Relaxed surfaces of NbTe4 (P4/mcc)

Miller indices refer to the conventional cell with roughly a = 6.6 Å, c = 6.9 Å. A slab's termination, or an adsorbate's site, needn't be the most stable one. Unless it was free, the lattice is the bulk crystal's, which may come from another functional.

A (100) slab (4 Nb and 16 Te atoms), relaxed in r2SCAN+rVV10:
20
Lattice="6.5399 0 0 0 6.8842 0 0 0 25.5815" pbc="T T F"
Te 0.649 0 7.437
Te 5.891 3.442 7.437
Te 4.471 0 8.504
Te 2.069 3.442 8.504
Nb 0 1.721 9.622
Nb 0 5.163 9.622
Te 2.17 0 10.495
Te 4.37 3.442 10.495
Te 5.545 0 11.745
Te 0.995 3.442 11.745
Te 0.995 0 13.837
Te 5.545 3.442 13.837
Te 4.37 0 15.086
Te 2.17 3.442 15.086
Nb 0 1.721 15.96
Nb 0 5.163 15.96
Te 2.069 0 17.077
Te 4.471 3.442 17.077
Te 5.891 0 18.145
Te 0.649 3.442 18.145

A (110) slab (6 Nb and 24 Te atoms), relaxed in r2SCAN+rVV10:
30
Lattice="6.8842 0 0 0 9.2489 0 0 0 28.3591" pbc="T T F"
Te 0 0.524 7.485
Te 3.442 8.725 7.485
Te 3.442 2 8.473
Te 0 7.249 8.473
Nb 1.721 0 9.706
Nb 5.163 0 9.706
Te 0 2.221 10.392
Te 3.442 7.028 10.392
Te 3.442 0.823 11.885
Te 0 8.425 11.885
Te 3.442 3.705 12.02
Te 0 5.544 12.02
Te 0 2.491 13.305
Te 3.442 6.758 13.305
Nb 1.721 4.624 14.18
Nb 5.163 4.624 14.18
Te 3.442 2.491 15.054
Te 0 6.758 15.054
Te 0 3.705 16.339
Te 3.442 5.544 16.339
Te 0 0.823 16.474
Te 3.442 8.425 16.474
Te 3.442 2.221 17.967
Te 0 7.028 17.967
Nb 1.721 0 18.653
Nb 5.163 0 18.653
Te 0 2 19.886
Te 3.442 7.249 19.886
Te 3.442 0.524 20.875
Te 0 8.725 20.875
